Relaxed surfaces of Sn2SeS (Pmn21)

Miller indices refer to the conventional cell with roughly a = 4.1 Å, b = 11.6 Å, c = 4.5 Å. A slab's termination, or an adsorbate's site, needn't be the most stable one. Unless it was free, the lattice is the bulk crystal's, which may come from another functional.

A (001) slab (6 S, 6 Se and 12 Sn atoms), relaxed in r2SCAN with the first 10 atoms held:
24
Lattice="4.0381 0 0 0 11.5006 0 0 0 29.3254" pbc="T T F"
Sn 2.019 7.199 11.783
Sn 2.019 1.536 12.898
Se 2.019 10.309 13.382
S 0 6.852 13.477
Sn 0 4.301 14.105
Sn 0 9.964 15.22
Se 0 1.192 15.704
S 2.019 4.648 15.799
Sn 2.019 7.199 16.427
Sn 2.019 1.536 17.542
Sn 2.019 7.752 7.669
Se 2.019 10.238 8.718
S 0 6.905 9.155
Sn 0 4.217 9.576
Sn 0 9.969 10.571
Se 0 1.209 11.048
S 2.019 4.586 11.224
S 0 6.847 18.114
Se 2.019 10.263 18.078
Sn 0 4.283 18.623
Sn 0 9.929 19.875
Se 0 1.229 20.246
S 2.019 4.563 20.325
Sn 2.019 2.401 21.695

A (011) slab (6 S, 6 Se and 12 Sn atoms), relaxed in r2SCAN with the first 10 atoms held:
24
Lattice="4.0381 0 0 0 12.4026 0 0 0 27.1135" pbc="T T F"
Sn 2.019 2.084 11.362
Sn 0 5.099 11.446
Sn 2.019 8.656 12.514
Se 2.019 12.138 12.832
S 2.019 6.055 12.886
Se 0 2.814 14.093
S 0 8.968 14.214
Sn 0 0.104 14.665
Sn 2.019 3.822 15.668
Sn 0 6.838 15.751
Sn 0 2.974 7.798
Sn 2.019 7.361 8.294
Se 2.019 10.19 8.416
S 2.019 4.24 8.866
Se 0 1.016 9.801
S 0 7.356 10.005
Sn 0 10.455 10.209
Sn 2.019 10.61 16.82
Se 2.019 1.392 17.082
S 2.019 7.859 17.165
Se 0 4.702 18.381
S 0 10.894 18.489
Sn 0 1.096 18.909
Sn 2.019 6.225 19.332

A (021) slab (6 S, 6 Se and 12 Sn atoms), relaxed in r2SCAN with the first 8 atoms held:
24
Lattice="4.0381 0 0 0 14.7821 0 0 0 23.7504" pbc="T T F"
Se 2.019 9.43 10.753
Se 0 12.743 11.062
Sn 0 2.293 11.476
Sn 2.019 6.006 11.462
Sn 2.019 14.166 12.275
Sn 0 10.317 12.399
S 2.019 3.627 12.576
S 0 6.8 12.998
Se 2.019 6.352 7.174
Se 0 9.652 7.331
Sn 2.019 3.678 7.87
Sn 2.019 11.006 8.527
Sn 0 14.028 8.545
Sn 0 7.273 8.757
S 2.019 0.707 9.294
S 0 4.075 9.543
Se 2.019 12.211 14.244
Se 0 0.878 14.599
Sn 2.019 8.992 14.968
Sn 2.019 2.569 15.136
Sn 0 5.418 15.182
Sn 0 12.418 16.094
S 2.019 6.699 16.227
S 0 9.836 16.437
